Relaxed point defects in MgGeO3 (Cmcm)

Each is one defect in a periodic cell, named by the atoms that it adds and removes. Nearby atoms may have rearranged, and its site needn't be the most stable one. Unless it was free, the lattice is the bulk crystal's, which may come from another functional.

Nb in place of one Ge atom (Ge23Mg24NbO72, atomic moments summing to 0.9 μB), relaxed in r2SCAN:
120
Lattice="8.4284 0 -6.9308 8.4284 0 6.9308 0 -9.3411 -6.9308" pbc="T T T"
Mg 8.428 -6.922 -12.016
O 7.047 -8.141 -10.803
O 9.808 -8.141 -10.803
O 8.428 -5.903 -9.975
O 5.634 -8.557 -8.668
O 11.22 -8.557 -8.668
Mg 4.234 -7.094 -8.658
Mg 7.024 -7.09 -8.651
Mg 9.83 -7.09 -8.651
Mg 12.621 -7.095 -8.66
O 8.427 -8.557 -8.649
O 5.63 -5.894 -7.354
O 8.428 -5.887 -7.35
O 11.226 -5.894 -7.354
Ge 4.214 -4.672 -6.931
Ge 7.023 -4.649 -6.935
Ge 9.832 -4.648 -6.935
O 1.566 -8.084 -6.456
O 4.283 -8.109 -6.516
O 7.044 -8.103 -6.52
O 9.811 -8.103 -6.52
O 12.573 -8.109 -6.516
O 15.289 -8.083 -6.456
O 5.602 -3.446 -6.501
O 8.428 -3.419 -6.511
O 11.253 -3.446 -6.501
Mg 8.428 -6.894 -5.251
Mg 2.818 -6.928 -5.22
Mg 5.623 -6.916 -5.214
Mg 11.233 -6.916 -5.215
Mg 14.038 -6.928 -5.218
O 1.405 -5.467 -5.192
O 4.213 -5.461 -5.197
O 12.643 -5.461 -5.197
O 15.451 -5.467 -5.192
O 7.023 -5.444 -5.203
O 9.833 -5.444 -5.203
O 5.602 -0.807 -5.186
O 11.254 -0.807 -5.186
Mg 6.993 -2.283 -5.12
Mg 9.862 -2.283 -5.117
O 8.428 -0.866 -5.118
O 4.196 -8.112 -3.898
O 7.004 -8.091 -3.919
O 9.851 -8.091 -3.919
O 12.659 -8.112 -3.898
O 2.809 -3.44 -3.889
O 5.62 -3.442 -3.881
O 8.428 -3.443 -3.878
O 11.236 -3.442 -3.881
O 14.047 -3.44 -3.889
Ge 5.614 -9.336 -3.47
Ge 8.428 -9.31 -3.522
Ge 11.241 -9.335 -3.47
Ge 1.411 -4.672 -3.466
Ge 4.213 -4.672 -3.466
Ge 7.024 -4.672 -3.466
Ge 9.831 -4.672 -3.466
Ge 12.643 -4.672 -3.466
Ge 15.445 -4.672 -3.466
Ge 5.614 -0.008 -3.463
Ge 11.241 -0.008 -3.463
Ge 8.427 -0.035 -3.41
O 5.62 -5.902 -3.051
O 8.428 -5.901 -3.054
O 11.236 -5.902 -3.051
O 2.809 -5.903 -3.043
O 14.047 -5.904 -3.043
O 7.004 -1.253 -3.013
O 9.851 -1.253 -3.014
O 4.196 -1.232 -3.035
O 12.659 -1.232 -3.035
O 8.427 -8.478 -1.814
Mg 6.992 -7.061 -1.812
Mg 9.862 -7.061 -1.816
O 5.601 -8.537 -1.747
O 11.253 -8.537 -1.747
O 1.404 -3.877 -1.74
O 4.212 -3.883 -1.735
O 7.022 -3.9 -1.729
O 9.833 -3.9 -1.729
O 12.643 -3.883 -1.735
O 15.451 -3.877 -1.74
Mg 2.818 -2.415 -1.715
Mg 5.622 -2.427 -1.718
Mg 8.427 -2.449 -1.68
Mg 11.233 -2.427 -1.718
Mg 14.037 -2.416 -1.715
O 1.566 -1.26 -0.477
O 15.29 -1.261 -0.476
O 5.602 -5.897 -0.431
O 8.428 -5.925 -0.421
O 11.253 -5.898 -0.431
O 4.283 -1.235 -0.417
O 7.043 -1.242 -0.412
O 9.811 -1.241 -0.413
O 12.573 -1.234 -0.416
Ge 4.213 -4.672 -0.001
Ge 7.023 -4.695 0.003
Ge 9.833 -4.695 0.003
Ge 2.891 -0.001 -0.001
Ge 5.658 -0.002 -0.001
Ge 8.427 -0.002 -0.001
Ge 11.197 -0.002 -0.001
Ge 13.966 -0.001 -0.001
Nb 16.855 -0.001 -0.001
O 8.428 -3.457 0.418
O 5.629 -3.45 0.422
O 11.226 -3.449 0.422
Mg 7.025 -2.254 1.72
Mg 9.831 -2.254 1.719
Mg 4.234 -2.249 1.727
Mg 12.621 -2.249 1.728
O 5.635 -0.787 1.736
O 8.428 -0.787 1.717
O 11.221 -0.786 1.736
O 8.428 -3.441 3.043
O 7.047 -1.203 3.87
O 9.809 -1.202 3.87
Mg 8.428 -2.421 5.087

Pt in place of one Ge atom (Ge23Mg24O72Pt), loosely relaxed in r2SCAN:
120
Lattice="8.4284 0 -6.9308 8.4284 0 6.9308 0 -9.3411 -6.9308" pbc="T T T"
O 7.033 -8.127 -10.838
O 9.821 -8.127 -10.838
O 8.428 -5.903 -9.971
O 2.828 -8.557 -8.676
O 5.631 -8.555 -8.67
O 8.427 -8.554 -8.664
O 11.222 -8.556 -8.67
O 14.025 -8.557 -8.676
Mg 4.227 -7.096 -8.666
Mg 7.027 -7.091 -8.661
Mg 9.826 -7.09 -8.66
Mg 12.627 -7.096 -8.67
Mg 8.428 -2.415 -8.653
O 5.623 -5.9 -7.356
O 8.429 -5.898 -7.354
O 11.233 -5.9 -7.356
Ge 4.213 -4.672 -6.932
Ge 7.023 -4.669 -6.936
Ge 9.834 -4.667 -6.936
O 1.519 -8.06 -6.538
O 4.254 -8.107 -6.513
O 7.035 -8.108 -6.516
O 9.819 -8.108 -6.516
O 12.6 -8.108 -6.512
O 15.334 -8.059 -6.538
O 5.609 -3.448 -6.509
O 8.428 -3.434 -6.522
O 11.248 -3.448 -6.508
Mg 2.821 -6.914 -5.172
Mg 5.624 -6.915 -5.2
Mg 8.428 -6.91 -5.203
Mg 11.233 -6.915 -5.204
Mg 14.036 -6.913 -5.167
O 1.406 -5.461 -5.195
O 4.218 -5.456 -5.196
O 7.025 -5.452 -5.202
O 9.833 -5.451 -5.202
O 12.639 -5.455 -5.196
O 15.451 -5.461 -5.194
Mg 6.995 -2.268 -5.202
Mg 9.86 -2.265 -5.193
O 5.598 -0.787 -5.188
O 8.426 -0.875 -5.13
O 4.205 -8.108 -3.891
O 7.014 -8.106 -3.909
O 9.84 -8.105 -3.908
O 12.65 -8.109 -3.892
O 2.808 -3.44 -3.887
O 5.62 -3.442 -3.886
O 8.428 -3.444 -3.884
O 11.237 -3.442 -3.886
O 14.049 -3.441 -3.888
Ge 5.617 -9.337 -3.467
Ge 8.427 -9.333 -3.488
Ge 11.238 -9.337 -3.468
Ge 1.402 -4.672 -3.466
Ge 4.217 -4.672 -3.466
Ge 7.027 -4.673 -3.466
Ge 9.829 -4.672 -3.466
Ge 12.64 -4.672 -3.466
Ge 15.455 -4.671 -3.466
Ge 5.617 -0.006 -3.465
Ge 11.238 -0.006 -3.466
Ge 8.427 -0.011 -3.445
O 2.807 -5.902 -3.044
O 5.62 -5.902 -3.045
O 8.429 -5.9 -3.047
O 11.236 -5.902 -3.046
O 14.049 -5.902 -3.045
O 4.205 -1.235 -3.042
O 7.014 -1.237 -3.025
O 9.841 -1.238 -3.026
O 12.65 -1.234 -3.042
O 8.426 -8.47 -1.803
Mg 2.82 -2.429 -1.767
Mg 14.036 -2.429 -1.762
Mg 6.994 -7.079 -1.722
Mg 9.859 -7.079 -1.738
O 1.405 -3.882 -1.737
O 4.217 -3.887 -1.736
O 7.024 -3.893 -1.73
O 9.832 -3.893 -1.73
O 12.639 -3.887 -1.736
O 15.451 -3.882 -1.737
Mg 5.624 -2.428 -1.729
Mg 8.428 -2.435 -1.73
Mg 11.233 -2.428 -1.73
O 5.609 -5.896 -0.424
O 8.427 -5.91 -0.411
O 11.247 -5.897 -0.424
O 1.52 -1.284 -0.395
O 15.334 -1.285 -0.395
O 4.254 -1.236 -0.421
O 7.035 -1.236 -0.417
O 9.819 -1.235 -0.419
O 12.6 -1.236 -0.42
Ge 4.214 -4.672 -0.001
Ge 7.023 -4.676 0.005
Ge 9.833 -4.677 0.004
Ge 2.869 -0.001 -0.001
Ge 5.644 -0.001 -0.001
Ge 8.427 -0.001 -0.001
Ge 11.21 -0.001 -0.001
Ge 13.984 -0.002 -0.001
O 5.622 -3.444 0.424
O 8.428 -3.446 0.421
O 11.234 -3.444 0.424
Mg 8.43 -6.928 1.728
Mg 7.027 -2.252 1.73
Mg 9.827 -2.253 1.729
Mg 4.228 -2.248 1.735
Mg 12.626 -2.247 1.737
O 2.829 -0.787 1.742
O 5.631 -0.788 1.737
O 8.428 -0.791 1.73
O 11.223 -0.788 1.737
O 8.429 -3.441 3.038
O 7.033 -1.218 3.905
O 9.821 -1.217 3.905
Pt 8.427 -0.001 6.93

Pt in place of one Ge atom (Ge23Mg24O72Pt, charge +2, atomic moments summing to 1.8 μB), loosely relaxed in r2SCAN:
120
Lattice="8.4284 0 -6.9308 8.4284 0 6.9308 0 -9.3411 -6.9308" pbc="T T T"
O 7.032 -8.134 -10.866
O 9.824 -8.134 -10.868
Ge 8.428 -9.337 -10.347
O 8.428 -5.907 -9.974
Mg 8.428 -2.465 -8.753
O 5.638 -8.549 -8.672
O 8.427 -8.53 -8.663
O 11.216 -8.549 -8.672
Mg 4.228 -7.082 -8.656
Mg 12.626 -7.081 -8.663
Mg 7.023 -7.06 -8.599
Mg 9.832 -7.06 -8.598
O 5.628 -5.894 -7.346
O 8.428 -5.878 -7.342
O 11.228 -5.894 -7.346
Ge 4.214 -4.672 -6.932
Ge 7.023 -4.641 -6.928
Ge 9.833 -4.641 -6.928
O 1.477 -8.129 -6.47
O 4.258 -8.107 -6.504
O 7.04 -8.108 -6.508
O 9.816 -8.109 -6.508
O 12.599 -8.108 -6.503
O 15.377 -8.124 -6.468
O 5.614 -3.425 -6.512
O 8.428 -3.397 -6.514
O 11.241 -3.423 -6.513
Mg 5.628 -6.896 -5.224
Mg 8.428 -6.887 -5.228
Mg 11.229 -6.896 -5.227
O 1.411 -5.459 -5.194
O 15.445 -5.458 -5.194
O 4.224 -5.441 -5.197
O 7.027 -5.433 -5.2
O 9.83 -5.433 -5.2
O 12.632 -5.44 -5.198
O 5.62 -0.806 -5.209
O 8.428 -0.846 -5.159
O 11.236 -0.806 -5.21
Mg 2.839 -6.885 -5.12
Mg 14.017 -6.884 -5.116
Mg 6.997 -2.303 -5.095
Mg 9.858 -2.303 -5.093
O 4.206 -8.116 -3.89
O 7.026 -8.113 -3.889
O 9.83 -8.113 -3.889
O 12.649 -8.116 -3.891
O 2.81 -3.437 -3.883
O 5.621 -3.436 -3.876
O 8.428 -3.436 -3.875
O 11.235 -3.435 -3.876
O 14.046 -3.437 -3.884
Ge 5.613 -9.333 -3.47
Ge 11.243 -9.333 -3.471
Ge 1.406 -4.672 -3.465
Ge 4.22 -4.672 -3.466
Ge 7.023 -4.672 -3.466
Ge 9.833 -4.672 -3.466
Ge 12.636 -4.672 -3.466
Ge 15.45 -4.672 -3.466
Ge 5.612 -0.01 -3.462
Ge 11.242 -0.01 -3.462
O 5.621 -5.909 -3.056
O 8.428 -5.907 -3.057
O 11.235 -5.908 -3.056
O 2.81 -5.907 -3.048
O 14.045 -5.907 -3.049
O 4.206 -1.228 -3.042
O 7.025 -1.23 -3.044
O 9.83 -1.231 -3.043
O 12.649 -1.227 -3.043
O 8.427 -8.497 -1.773
Mg 6.997 -7.039 -1.836
Mg 9.858 -7.04 -1.839
Mg 2.839 -2.459 -1.816
Mg 14.017 -2.459 -1.814
O 5.619 -8.537 -1.723
O 11.235 -8.537 -1.723
O 1.411 -3.885 -1.738
O 4.224 -3.903 -1.735
O 7.026 -3.91 -1.732
O 9.829 -3.91 -1.732
O 12.632 -3.903 -1.735
O 15.444 -3.885 -1.738
Mg 8.427 -2.456 -1.704
Mg 5.628 -2.448 -1.707
Mg 11.228 -2.448 -1.707
O 1.476 -1.216 -0.463
O 15.377 -1.219 -0.464
O 5.614 -5.92 -0.419
O 8.428 -5.947 -0.418
O 11.242 -5.92 -0.419
O 4.258 -1.236 -0.43
O 7.039 -1.236 -0.426
O 9.816 -1.235 -0.425
O 12.599 -1.236 -0.429
Ge 4.213 -4.672 -0.001
Ge 7.023 -4.703 -0.004
Ge 9.833 -4.703 -0.004
Ge 2.912 -0.002 -0.001
Ge 5.655 -0.002 -0.001
Ge 8.427 -0.002 -0.001
Ge 11.201 -0.002 -0.001
Ge 13.946 -0.001 -0.001
Pt 16.85 -0.002 -0.002
O 5.628 -3.451 0.414
O 8.428 -3.465 0.411
O 11.228 -3.45 0.414
Mg 4.228 -2.262 1.729
Mg 7.023 -2.283 1.668
Mg 9.832 -2.283 1.667
Mg 12.627 -2.262 1.726
O 5.639 -0.794 1.739
O 8.428 -0.814 1.73
O 11.217 -0.794 1.739
Mg 8.428 -6.879 1.823
O 8.428 -3.437 3.042
Ge 8.427 -0.006 3.414
O 7.031 -1.21 3.934
O 9.824 -1.209 3.934

Pt in place of one Ge atom (Ge23Mg24O72Pt, charge +4), loosely relaxed in r2SCAN:
120
Lattice="8.4284 0 -6.9308 8.4284 0 6.9308 0 -9.3411 -6.9308" pbc="T T T"
O 7.031 -8.134 -10.888
O 9.823 -8.132 -10.882
Ge 8.426 -9.326 -10.336
O 8.423 -5.9 -9.969
O 5.637 -8.542 -8.679
O 8.424 -8.517 -8.665
O 11.21 -8.542 -8.672
Mg 12.623 -7.073 -8.667
Mg 8.419 -2.462 -8.746
Mg 4.226 -7.071 -8.647
Mg 7.018 -7.049 -8.571
Mg 9.829 -7.049 -8.575
O 5.623 -5.887 -7.352
O 11.221 -5.885 -7.354
O 8.421 -5.866 -7.347
Ge 2.914 -9.336 -6.934
Ge 5.657 -9.34 -6.934
Ge 8.422 -9.34 -6.933
Ge 11.187 -9.339 -6.932
Ge 7.015 -4.631 -6.929
Ge 9.827 -4.629 -6.927
O 1.476 -8.136 -6.459
O 4.259 -8.107 -6.504
O 7.037 -8.104 -6.507
O 9.807 -8.105 -6.504
O 12.59 -8.109 -6.498
O 5.608 -3.419 -6.507
O 8.421 -3.388 -6.511
O 11.236 -3.417 -6.509
O 15.38 -8.145 -6.448
Mg 5.624 -6.892 -5.242
Mg 8.423 -6.886 -5.221
Mg 11.22 -6.895 -5.241
O 1.408 -5.463 -5.198
O 15.441 -5.463 -5.2
O 4.218 -5.441 -5.201
O 7.022 -5.431 -5.204
O 9.825 -5.433 -5.204
O 12.623 -5.442 -5.202
O 5.618 -0.812 -5.211
O 8.424 -0.821 -5.172
O 11.222 -0.808 -5.217
Mg 2.837 -6.884 -5.101
Mg 14.009 -6.879 -5.096
Mg 6.994 -2.308 -5.092
Mg 9.851 -2.309 -5.063
O 4.207 -8.115 -3.887
O 7.024 -8.115 -3.882
O 9.818 -8.116 -3.881
O 12.643 -8.119 -3.902
O 2.806 -3.432 -3.887
O 5.615 -3.433 -3.889
O 8.424 -3.431 -3.879
O 11.229 -3.437 -3.883
O 14.04 -3.436 -3.893
Ge 5.608 -9.333 -3.476
Ge 11.236 -9.329 -3.474
Ge 1.403 -4.668 -3.469
Ge 4.214 -4.668 -3.472
Ge 7.02 -4.665 -3.473
Ge 9.826 -4.671 -3.469
Ge 12.632 -4.67 -3.468
Ge 15.442 -4.67 -3.471
Ge 5.611 -0.01 -3.461
Ge 11.24 -0.007 -3.458
O 5.618 -5.901 -3.057
O 8.422 -5.906 -3.062
O 11.23 -5.905 -3.054
O 14.039 -5.906 -3.054
O 7.028 -1.223 -3.054
O 9.822 -1.224 -3.053
O 2.805 -5.902 -3.046
O 4.203 -1.22 -3.033
O 12.641 -1.224 -3.047
Mg 6.995 -7.029 -1.885
Mg 9.851 -7.03 -1.857
O 8.422 -8.517 -1.762
Mg 2.837 -2.46 -1.841
Mg 14.008 -2.454 -1.831
O 5.625 -8.529 -1.717
O 11.227 -8.526 -1.724
O 1.404 -3.876 -1.74
O 4.223 -3.898 -1.737
O 7.02 -3.905 -1.737
O 9.823 -3.907 -1.737
O 12.626 -3.897 -1.739
O 15.437 -3.876 -1.742
Mg 8.422 -2.452 -1.721
Mg 5.625 -2.443 -1.692
Mg 11.22 -2.445 -1.693
O 1.467 -1.194 -0.485
O 15.37 -1.201 -0.474
O 8.424 -5.95 -0.432
O 5.609 -5.922 -0.432
O 11.236 -5.918 -0.434
O 4.255 -1.23 -0.437
O 7.037 -1.234 -0.432
O 9.807 -1.234 -0.428
O 12.586 -1.23 -0.43
Ge 4.208 -4.67 -0.004
Ge 7.018 -4.712 -0.014
Ge 9.829 -4.708 -0.012
Ge 12.636 -4.669 -0.005
Ge 13.932 -0.001 -0.001
O 5.624 -3.454 0.413
O 8.423 -3.474 0.408
O 11.221 -3.452 0.412
Mg 7.017 -2.291 1.635
Mg 9.827 -2.291 1.632
Mg 4.223 -2.265 1.734
Mg 12.619 -2.268 1.709
O 5.636 -0.797 1.737
O 8.421 -0.822 1.73
O 11.208 -0.797 1.743
Mg 8.425 -6.877 1.808
O 8.423 -3.438 3.028
Ge 8.42 -0.014 3.4
O 7.024 -1.206 3.948
O 9.816 -1.205 3.954
Pt 8.423 0 6.928

Pt in place of one Ge atom (Ge23Mg24O72Pt, charge -2), loosely relaxed in r2SCAN:
120
Lattice="8.4284 0 -6.9308 8.4284 0 6.9308 0 -9.3411 -6.9308" pbc="T T T"
O 9.824 -8.138 -10.858
O 7.044 -8.139 -10.793
O 8.404 -5.894 -9.946
O 8.432 -8.565 -8.669
O 11.206 -8.567 -8.699
O 5.64 -8.541 -8.666
O 14.009 -8.535 -8.656
Mg 7.044 -7.101 -8.689
Mg 9.824 -7.111 -8.692
O 9.827 -3.921 -8.681
Mg 4.222 -7.11 -8.605
Mg 12.603 -7.102 -8.647
Mg 8.52 -2.319 -8.429
O 5.617 -5.888 -7.362
O 8.416 -5.895 -7.353
O 11.227 -5.926 -7.372
Ge 9.847 -4.693 -6.951
Ge 5.655 -9.313 -6.903
Ge 8.423 -9.339 -6.93
Ge 7.023 -4.667 -6.935
Ge 12.634 -4.668 -6.931
Ge 13.997 -9.237 -6.847
O 1.591 -8.087 -6.584
O 4.25 -8.104 -6.531
O 7.039 -8.084 -6.521
O 9.791 -8.112 -6.532
O 12.466 -8.114 -6.525
O 5.607 -3.452 -6.492
O 8.448 -3.429 -6.522
O 14.963 -7.764 -6.391
O 11.27 -3.557 -6.408
Mg 9.885 -2.234 -5.429
Mg 2.789 -6.974 -5.259
Mg 11.237 -6.927 -5.274
Mg 5.608 -6.913 -5.156
Mg 8.416 -6.919 -5.173
O 4.188 -5.468 -5.208
O 9.823 -5.473 -5.207
O 12.654 -5.472 -5.184
O 7.019 -5.448 -5.206
Mg 7.001 -2.237 -5.196
O 8.452 -0.901 -5.112
O 5.586 -0.777 -5.148
Mg 14.041 -6.87 -4.93
O 4.204 -8.109 -3.897
O 6.998 -8.098 -3.932
O 9.84 -8.087 -3.929
O 12.663 -8.106 -3.891
O 2.786 -3.453 -3.902
O 8.413 -3.451 -3.887
O 5.604 -3.449 -3.893
O 11.238 -3.434 -3.856
O 14.046 -3.428 -3.879
Ge 8.408 -9.308 -3.466
Ge 11.229 -9.318 -3.493
Ge 1.378 -4.709 -3.486
Ge 4.211 -4.68 -3.474
Ge 7.022 -4.674 -3.451
Ge 9.825 -4.662 -3.479
Ge 12.633 -4.656 -3.456
Ge 8.441 -0.028 -3.464
Ge 11.233 -0.017 -3.489
Ge 5.616 -9.32 -3.44
Ge 15.466 -4.627 -3.444
Ge 5.62 -0.018 -3.437
O 2.798 -5.907 -3.051
O 5.606 -5.901 -3.074
O 8.433 -5.885 -3.044
O 11.241 -5.888 -3.036
O 14.058 -5.883 -3.027
O 4.186 -1.231 -3.039
O 7.009 -1.25 -3.002
O 9.85 -1.239 -2.997
O 12.646 -1.227 -3.032
Mg 2.802 -2.465 -2.002
O 11.264 -8.56 -1.781
O 8.398 -8.434 -1.818
Mg 8.428 -2.417 -1.757
Mg 11.235 -2.423 -1.772
Mg 9.85 -7.1 -1.734
O 4.191 -3.864 -1.745
O 7.02 -3.864 -1.723
O 9.825 -3.889 -1.724
O 12.656 -3.868 -1.721
O 15.472 -3.832 -1.716
Mg 5.607 -2.409 -1.659
Mg 14.055 -2.362 -1.67
Mg 6.966 -7.101 -1.501
O 5.576 -5.778 -0.521
O 1.883 -1.572 -0.538
O 8.397 -5.908 -0.407
O 11.237 -5.885 -0.437
O 9.809 -1.252 -0.409
O 4.381 -1.221 -0.404
O 7.057 -1.225 -0.398
O 12.598 -1.233 -0.399
O 15.259 -1.248 -0.345
Ge 2.849 -0.1 -0.083
Pt 8.427 -9.339 0
Ge 9.821 -4.67 0.005
Ge 12.636 -4.669 0.001
Ge 7.001 -4.642 0.021
Ge 11.195 -0.023 -0.026
O 5.617 -3.412 0.442
O 8.429 -3.439 0.424
O 11.227 -3.448 0.432
Mg 8.325 -7.016 1.5
O 9.8 -5.504 1.717
Mg 4.246 -2.233 1.714
Mg 12.629 -2.226 1.674
O 2.841 -0.8 1.726
O 8.417 -0.772 1.739
O 11.209 -0.795 1.737
O 7.017 -5.416 1.751
Mg 7.026 -2.226 1.763
Mg 9.806 -2.236 1.759
O 5.644 -0.769 1.769
O 8.44 -3.442 3.017
O 7.026 -1.199 3.929
O 9.806 -1.198 3.862

Pt in place of one Ge atom (Ge23Mg24O72Pt, charge -1, atomic moments summing to 1 μB), loosely relaxed in r2SCAN:
120
Lattice="8.4284 0 -6.9308 8.4284 0 6.9308 0 -9.3411 -6.9308" pbc="T T T"
O 7.036 -8.133 -10.814
O 9.817 -8.129 -10.845
O 8.417 -5.896 -9.958
O 8.426 -8.558 -8.665
O 11.21 -8.557 -8.684
O 5.634 -8.55 -8.667
O 14.009 -8.545 -8.67
Mg 7.03 -7.095 -8.68
Mg 9.819 -7.097 -8.68
Mg 12.61 -7.094 -8.667
Mg 4.225 -7.101 -8.631
Mg 8.454 -2.371 -8.543
O 5.617 -5.894 -7.361
O 8.42 -5.895 -7.353
O 11.226 -5.91 -7.362
Ge 5.648 -9.33 -6.918
Ge 8.424 -9.339 -6.93
Ge 13.983 -9.295 -6.897
Pt 16.853 -9.339 -6.93
Ge 7.018 -4.668 -6.935
Ge 9.836 -4.677 -6.945
Ge 12.637 -4.668 -6.93
O 1.565 -8.064 -6.55
O 4.253 -8.107 -6.523
O 7.036 -8.098 -6.518
O 9.804 -8.106 -6.522
O 12.533 -8.104 -6.517
O 15.155 -7.917 -6.477
O 5.603 -3.45 -6.5
O 11.26 -3.493 -6.47
O 8.432 -3.43 -6.524
Mg 11.231 -6.918 -5.25
Mg 9.874 -2.252 -5.31
Mg 2.805 -6.937 -5.213
Mg 5.614 -6.915 -5.166
Mg 8.421 -6.912 -5.186
O 1.39 -5.475 -5.201
O 4.203 -5.46 -5.199
O 7.019 -5.45 -5.203
O 9.826 -5.456 -5.206
O 12.643 -5.462 -5.191
O 15.447 -5.442 -5.188
Mg 6.995 -2.25 -5.188
O 5.589 -0.782 -5.169
Mg 14.038 -6.904 -5.082
O 8.44 -0.89 -5.116
O 4.201 -8.106 -3.895
O 7.001 -8.1 -3.921
O 9.839 -8.092 -3.918
O 12.656 -8.106 -3.893
O 2.795 -3.44 -3.888
O 5.613 -3.444 -3.89
O 8.42 -3.445 -3.885
O 11.236 -3.437 -3.876
O 14.046 -3.435 -3.884
Ge 5.615 -9.329 -3.453
Ge 8.417 -9.317 -3.477
Ge 11.233 -9.325 -3.479
Ge 1.389 -4.683 -3.472
Ge 4.21 -4.668 -3.468
Ge 7.022 -4.671 -3.458
Ge 9.825 -4.665 -3.472
Ge 12.637 -4.668 -3.462
Ge 15.457 -4.653 -3.457
Ge 5.614 -0.012 -3.451
Ge 8.43 -0.02 -3.453
Ge 11.233 -0.007 -3.476
O 5.61 -5.899 -3.054
O 2.801 -5.901 -3.046
O 8.427 -5.891 -3.045
O 11.234 -5.892 -3.04
O 14.052 -5.897 -3.042
O 4.191 -1.231 -3.037
O 7.008 -1.245 -3.012
O 9.846 -1.237 -3.009
O 12.647 -1.23 -3.034
O 11.259 -8.555 -1.761
O 8.408 -8.446 -1.813
Mg 2.808 -2.431 -1.848
Mg 11.232 -2.421 -1.764
Mg 9.853 -7.087 -1.742
O 1.399 -3.894 -1.741
O 4.204 -3.874 -1.738
O 7.02 -3.88 -1.724
O 9.827 -3.886 -1.727
O 12.643 -3.876 -1.731
O 15.456 -3.861 -1.728
Mg 5.615 -2.418 -1.68
Mg 8.426 -2.424 -1.744
Mg 14.041 -2.399 -1.716
Mg 6.974 -7.084 -1.619
O 5.586 -5.843 -0.46
O 1.693 -1.419 -0.453
O 8.414 -5.907 -0.406
O 11.243 -5.886 -0.43
O 15.282 -1.271 -0.379
O 4.314 -1.232 -0.413
O 7.043 -1.23 -0.408
O 9.812 -1.239 -0.412
O 12.594 -1.229 -0.407
Ge 7.01 -4.659 0.015
Ge 9.828 -4.669 0.005
Ge 12.637 -4.668 0.001
Ge 2.864 -0.041 -0.033
Ge 11.199 -0.006 -0.012
O 5.62 -3.426 0.433
O 8.426 -3.441 0.423
O 11.229 -3.442 0.432
Mg 8.392 -6.964 1.614
Mg 4.238 -2.242 1.737
Mg 9.816 -2.241 1.75
Mg 12.623 -2.235 1.701
O 2.839 -0.79 1.741
O 8.421 -0.778 1.735
O 11.213 -0.786 1.737
Mg 7.028 -2.239 1.751
O 5.637 -0.779 1.754
O 8.429 -3.44 3.028
O 7.03 -1.207 3.915
O 9.811 -1.203 3.884

Pt in place of one Ge atom (Ge23Mg24O72Pt, charge +1, atomic moments summing to 0.9 μB), loosely relaxed in r2SCAN:
120
Lattice="8.4284 0 -6.9308 8.4284 0 6.9308 0 -9.3411 -6.9308" pbc="T T T"
O 7.032 -8.125 -10.845
O 9.823 -8.125 -10.844
Ge 8.428 -9.335 -10.356
O 8.428 -5.905 -9.974
O 5.633 -8.553 -8.669
O 11.221 -8.553 -8.669
O 8.427 -8.539 -8.658
Mg 4.227 -7.09 -8.665
Mg 12.628 -7.09 -8.669
Mg 8.427 -2.44 -8.706
Mg 7.024 -7.075 -8.634
Mg 9.83 -7.075 -8.634
O 5.625 -5.898 -7.353
O 11.231 -5.897 -7.352
O 8.428 -5.888 -7.349
Ge 4.214 -4.672 -6.932
Ge 7.023 -4.657 -6.933
Ge 9.833 -4.656 -6.933
O 1.503 -8.095 -6.51
O 4.253 -8.108 -6.508
O 7.036 -8.11 -6.508
O 9.819 -8.11 -6.508
O 12.602 -8.109 -6.507
O 15.355 -8.1 -6.509
O 5.613 -3.437 -6.509
O 8.428 -3.415 -6.519
O 11.243 -3.436 -6.51
Mg 5.625 -6.907 -5.21
Mg 8.428 -6.902 -5.211
Mg 11.231 -6.907 -5.212
O 1.408 -5.459 -5.194
O 15.449 -5.46 -5.194
O 4.221 -5.449 -5.197
O 7.026 -5.444 -5.201
O 9.83 -5.444 -5.201
O 12.635 -5.448 -5.197
Mg 6.997 -2.289 -5.156
Mg 9.858 -2.29 -5.15
O 5.612 -0.796 -5.196
O 8.427 -0.846 -5.15
O 11.242 -0.796 -5.197
Mg 2.828 -6.899 -5.143
Mg 14.028 -6.9 -5.14
O 4.208 -8.112 -3.889
O 7.024 -8.112 -3.895
O 9.83 -8.112 -3.894
O 12.647 -8.112 -3.89
O 2.81 -3.438 -3.885
O 5.621 -3.438 -3.88
O 8.428 -3.439 -3.882
O 11.235 -3.438 -3.88
O 14.046 -3.439 -3.885
Ge 5.616 -9.338 -3.468
Ge 11.239 -9.337 -3.468
Ge 1.404 -4.672 -3.466
Ge 4.218 -4.672 -3.466
Ge 7.025 -4.672 -3.466
Ge 9.831 -4.672 -3.466
Ge 12.638 -4.672 -3.466
Ge 15.452 -4.672 -3.466
Ge 5.616 -0.006 -3.464
Ge 11.239 -0.005 -3.464
O 5.621 -5.905 -3.052
O 8.428 -5.904 -3.05
O 11.235 -5.905 -3.052
O 2.809 -5.905 -3.047
O 14.046 -5.905 -3.048
O 4.207 -1.232 -3.043
O 7.024 -1.231 -3.038
O 9.83 -1.232 -3.039
O 12.647 -1.231 -3.043
O 8.427 -8.497 -1.781
Mg 6.997 -7.053 -1.776
Mg 9.858 -7.054 -1.78
Mg 2.828 -2.444 -1.794
Mg 14.028 -2.444 -1.791
O 5.613 -8.547 -1.736
O 11.243 -8.547 -1.737
O 1.407 -3.884 -1.738
O 4.22 -3.896 -1.735
O 7.025 -3.899 -1.731
O 9.83 -3.9 -1.731
O 12.635 -3.895 -1.735
O 15.448 -3.884 -1.738
Mg 5.624 -2.437 -1.721
Mg 8.428 -2.441 -1.721
Mg 11.231 -2.437 -1.721
O 5.613 -5.908 -0.422
O 8.427 -5.929 -0.413
O 11.244 -5.907 -0.422
O 1.501 -1.247 -0.426
O 4.253 -1.235 -0.426
O 7.035 -1.234 -0.424
O 9.819 -1.234 -0.425
O 12.6 -1.237 -0.425
O 15.352 -1.247 -0.422
Ge 4.214 -4.673 -0.001
Ge 7.023 -4.688 0.001
Ge 9.833 -4.688 0.001
Pt 0.004 -0.005 -0.002
Ge 2.889 -0.001 -0.002
Ge 5.649 -0.001 -0.001
Ge 8.427 -0.002 -0.001
Ge 11.207 -0.002 -0.001
Ge 13.963 -0.003 -0.001
O 8.428 -3.456 0.417
O 5.625 -3.447 0.42
O 11.231 -3.447 0.42
Mg 4.227 -2.254 1.734
Mg 7.024 -2.268 1.704
Mg 9.831 -2.269 1.701
Mg 12.628 -2.253 1.735
O 5.633 -0.791 1.737
O 8.428 -0.805 1.726
O 11.221 -0.791 1.737
Mg 8.429 -6.903 1.777
O 8.428 -3.439 3.042
Ge 8.427 -0.009 3.424
O 7.032 -1.219 3.911
O 9.823 -1.218 3.912
